Relaxed point defects in Te3Zn4Sb2 (I41/amd)

Each is one defect in a periodic cell, named by the atoms that it adds and removes. Nearby atoms may have rearranged, and its site needn't be the most stable one. Unless it was free, the lattice is the bulk crystal's, which may come from another functional.

One interstitial H atom (HSb20Te30Zn40, charge +1), loosely relaxed in r2SCAN+rVV10:
91
Lattice="-8.7308 -4.3654 0 -4.3654 8.7308 0 -2.1827 -2.1827 -27.2035" pbc="T T T"
Zn -6.597 0 -25.807
Zn -10.853 4.37 -25.804
Zn -10.913 -4.37 -25.739
Zn -10.92 -0.018 -25.74
Zn -6.535 4.367 -25.735
Te -8.653 -4.347 -24.308
Te -4.442 0 -24.305
Te -13.088 -0.031 -24.191
Te -8.737 -0.023 -24.211
Te -8.718 4.337 -24.205
Zn -4.453 -2.184 -22.794
Zn -13.001 2.197 -22.803
Zn -8.743 -2.223 -22.748
Zn -8.693 2.148 -22.715
Zn -4.396 2.115 -22.741
H -10.91 -4.446 -22.367
Sb -2.176 -1.658 -21.608
Sb -10.931 -2.228 -21.259
Sb -6.573 -2.218 -21.253
Sb -10.887 2.174 -21.251
Sb -6.537 2.182 -21.212
Sb -6.54 4.507 -19.698
Sb -10.974 -0.013 -19.491
Sb -6.566 -0.03 -19.473
Sb -10.852 4.341 -19.457
Sb -10.902 -4.326 -19.387
Zn -8.557 4.304 -18.071
Zn -4.509 4.316 -18.075
Zn -8.681 -4.395 -17.986
Zn -8.777 -0.018 -18.037
Zn -4.39 -0.035 -17.979
Te -4.362 -2.24 -16.561
Te -13.096 2.133 -16.561
Te -8.738 2.158 -16.556
Te -8.726 -2.193 -16.546
Te -4.378 2.168 -16.549
Zn -10.923 -2.198 -15.034
Zn -6.54 -2.195 -15.027
Zn -10.918 2.162 -15.038
Zn -6.562 2.171 -15.033
Zn -6.545 6.535 -15.04
Te -10.912 -0.017 -13.567
Te -6.545 -0.011 -13.565
Te -2.182 -0.016 -13.57
Te -10.923 4.347 -13.569
Te -6.549 4.353 -13.568
Zn -8.736 -4.378 -12.064
Zn -8.729 -0.015 -12.068
Zn -4.362 -0.013 -12.067
Zn -8.734 4.352 -12.074
Zn -4.365 4.355 -12.071
Te -8.73 -2.195 -10.586
Te -4.367 -2.197 -10.589
Te -13.097 2.169 -10.584
Te -8.732 2.172 -10.591
Te -4.364 2.172 -10.59
Zn -6.547 -2.191 -9.072
Zn -10.911 2.176 -9.071
Zn -6.548 2.182 -9.077
Zn -2.182 2.178 -9.071
Zn -6.552 6.538 -9.072
Sb -10.91 -0.006 -7.697
Sb -6.55 -0.004 -7.705
Sb -2.182 -0.008 -7.704
Sb -10.914 4.358 -7.699
Sb -6.546 4.358 -7.696
Sb -8.732 -4.374 -5.89
Sb -8.727 -0.004 -5.888
Sb -4.366 -0.007 -5.897
Sb -8.732 4.359 -5.89
Sb -4.362 4.355 -5.888
Zn -8.732 -2.191 -4.52
Zn -4.371 -2.187 -4.522
Zn -8.732 2.179 -4.516
Zn -4.361 2.171 -4.519
Zn -4.358 6.54 -4.519
Te -6.552 -2.2 -3.004
Te -10.911 2.176 -2.998
Te -6.545 2.172 -3.004
Te -2.178 2.182 -3.001
Te -6.549 6.547 -3.015
Zn -10.915 -0.003 -1.515
Zn -6.562 -0.015 -1.531
Zn -2.17 -0.004 -1.531
Zn -10.908 4.357 -1.512
Zn -6.55 4.364 -1.539
Te -4.362 -0.001 -0.06
Te -8.733 -0.01 -0.016
Te -8.717 4.342 -0.023
Te -13.092 4.359 -0.01
Te -4.381 4.382 -0.029

One interstitial H atom (HSb20Te30Zn40, charge -1), loosely relaxed in r2SCAN+rVV10:
91
Lattice="-8.7308 -4.3654 0 -4.3654 8.7308 0 -2.1827 -2.1827 -27.2035" pbc="T T T"
Te -6.53 -2.188 -27.19
Zn -10.966 -4.384 -25.753
Zn -10.89 0.003 -25.674
Zn -6.544 -0.005 -25.675
Zn -6.475 4.342 -25.746
Zn -10.903 4.355 -25.667
Te -8.808 -4.39 -24.298
Te -8.634 4.344 -24.293
Te -13.071 0.018 -24.189
Te -8.717 0.014 -24.179
Te -4.367 0.019 -24.19
Zn -8.803 -2.211 -22.721
Zn -4.289 -2.193 -22.722
Zn -13.094 2.224 -22.667
Zn -8.696 2.231 -22.659
Zn -4.389 2.21 -22.632
H -10.9 4.374 -22.401
Sb -6.545 -2.72 -21.618
Sb -10.922 -2.162 -21.261
Sb -10.902 2.23 -21.281
Sb -6.534 6.588 -21.258
Sb -6.551 2.163 -21.239
Sb -6.543 -0.156 -19.662
Sb -10.871 0.027 -19.462
Sb -6.533 4.381 -19.466
Sb -10.941 -4.331 -19.428
Sb -10.908 4.323 -19.364
Zn -8.611 0.043 -18.168
Zn -4.493 0.065 -18.155
Zn -13.064 0.014 -18.108
Zn -8.755 -4.338 -18.048
Zn -8.693 4.388 -18.047
Te -8.727 -2.135 -16.566
Te -4.356 -2.131 -16.574
Te -8.713 2.185 -16.555
Te -4.357 2.206 -16.563
Te -13.097 2.188 -16.548
Zn -10.905 -2.159 -15.091
Zn -6.542 -2.177 -15.097
Zn -10.9 2.194 -15.087
Zn -6.534 2.195 -15.088
Zn -6.554 6.559 -15.08
Te -10.906 0.015 -13.567
Te -6.533 0.009 -13.579
Te -2.168 0.02 -13.577
Te -10.901 4.378 -13.578
Te -6.54 4.377 -13.572
Zn -8.717 -4.353 -12.101
Zn -8.714 0.013 -12.105
Zn -4.355 0.01 -12.102
Zn -8.721 4.372 -12.101
Zn -4.36 4.377 -12.092
Te -8.714 -2.17 -10.595
Te -4.351 -2.173 -10.593
Te -13.082 2.195 -10.588
Te -8.719 2.193 -10.592
Te -4.354 2.192 -10.589
Zn -10.894 -2.172 -9.089
Zn -6.534 -2.173 -9.085
Zn -10.899 2.186 -9.082
Zn -6.539 2.192 -9.084
Zn -6.535 6.56 -9.084
Sb -10.899 0.005 -7.7
Sb -6.535 0.008 -7.704
Sb -2.165 0.012 -7.703
Sb -10.896 4.371 -7.707
Sb -6.534 4.375 -7.704
Sb -8.709 -4.36 -5.886
Sb -8.715 0.003 -5.884
Sb -4.351 0.002 -5.885
Sb -8.715 4.366 -5.886
Sb -4.352 4.369 -5.884
Zn -8.708 -2.181 -4.505
Zn -4.348 -2.184 -4.505
Zn -8.713 2.185 -4.504
Zn -4.35 2.186 -4.506
Zn -4.35 6.553 -4.508
Te -6.526 -2.172 -2.991
Te -10.898 2.184 -3.001
Te -6.532 2.182 -2.991
Te -2.165 2.174 -3.005
Te -6.534 6.538 -2.999
Zn -10.892 -0.007 -1.507
Zn -6.527 0.005 -1.468
Zn -2.184 -0.011 -1.499
Zn -10.89 4.37 -1.494
Zn -6.533 4.365 -1.477
Te -8.726 0.013 -0.011
Te -13.089 4.348 -0.045
Te -4.332 4.335 -0.025
Te -8.715 4.361 0.002

One interstitial H atom (HSb20Te30Zn40, atomic moments summing to 0.6 μB), loosely relaxed in r2SCAN+rVV10:
91
Lattice="-8.7308 -4.3654 0 -4.3654 8.7308 0 -2.1827 -2.1827 -27.2035" pbc="T T T"
Te -6.532 -2.187 -27.193
Zn -10.964 -4.384 -25.77
Zn -6.479 4.347 -25.773
Zn -10.894 0.005 -25.702
Zn -6.548 -0.006 -25.699
Zn -10.9 4.355 -25.697
Te -8.801 -4.396 -24.301
Te -8.635 4.347 -24.297
Te -13.074 0.014 -24.196
Te -8.722 0.016 -24.183
Te -4.367 0.016 -24.194
Zn -8.806 -2.211 -22.766
Zn -4.273 -2.195 -22.761
Zn -13.084 2.216 -22.707
Zn -8.69 2.233 -22.701
Zn -4.388 2.204 -22.676
H -10.899 4.415 -22.374
Sb -6.541 -2.72 -21.614
Sb -10.923 -2.173 -21.258
Sb -10.891 2.223 -21.272
Sb -6.523 6.581 -21.254
Sb -6.547 2.162 -21.227
Sb -6.55 -0.156 -19.68
Sb -10.856 0.013 -19.475
Sb -6.526 4.379 -19.475
Sb -10.959 -4.34 -19.442
Sb -10.913 4.319 -19.378
Zn -13.055 0.015 -18.075
Zn -8.597 0.04 -18.111
Zn -4.516 0.06 -18.111
Zn -8.765 -4.34 -18.021
Zn -8.693 4.392 -18.019
Te -8.728 -2.141 -16.56
Te -4.358 -2.133 -16.573
Te -8.714 2.191 -16.551
Te -4.359 2.205 -16.564
Te -13.098 2.19 -16.549
Zn -10.911 -2.162 -15.065
Zn -6.54 -2.172 -15.071
Zn -10.902 2.194 -15.059
Zn -6.533 2.195 -15.06
Zn -6.556 6.561 -15.055
Te -10.903 0.014 -13.566
Te -6.533 0.011 -13.575
Te -2.169 0.02 -13.575
Te -10.901 4.381 -13.577
Te -6.544 4.378 -13.571
Zn -8.718 -4.352 -12.088
Zn -8.713 0.013 -12.088
Zn -4.354 0.008 -12.085
Zn -8.723 4.374 -12.083
Zn -4.36 4.378 -12.083
Te -8.716 -2.171 -10.595
Te -4.351 -2.173 -10.59
Te -13.081 2.196 -10.591
Te -8.718 2.193 -10.591
Te -4.353 2.193 -10.592
Zn -10.896 -2.171 -9.083
Zn -6.535 -2.173 -9.08
Zn -10.899 2.188 -9.079
Zn -6.536 2.193 -9.08
Zn -6.533 6.562 -9.079
Sb -10.899 0.006 -7.698
Sb -6.534 0.009 -7.703
Sb -2.166 0.014 -7.702
Sb -10.897 4.372 -7.706
Sb -6.532 4.376 -7.704
Sb -8.71 -4.36 -5.887
Sb -8.715 0.004 -5.884
Sb -4.351 0.003 -5.885
Sb -8.716 4.368 -5.888
Sb -4.351 4.37 -5.885
Zn -8.709 -2.181 -4.508
Zn -4.35 -2.183 -4.509
Zn -8.712 2.187 -4.507
Zn -4.35 2.186 -4.509
Zn -4.35 6.554 -4.511
Te -6.528 -2.174 -2.99
Te -10.898 2.184 -2.999
Te -6.532 2.181 -2.989
Te -2.165 2.177 -3.003
Te -6.535 6.539 -2.998
Zn -10.893 -0.004 -1.516
Zn -6.531 0.003 -1.482
Zn -2.185 -0.009 -1.513
Zn -10.892 4.369 -1.506
Zn -6.534 4.364 -1.491
Te -8.726 0.011 -0.009
Te -4.335 4.337 -0.023
Te -13.09 4.351 -0.045
Te -8.715 4.362 -0.001
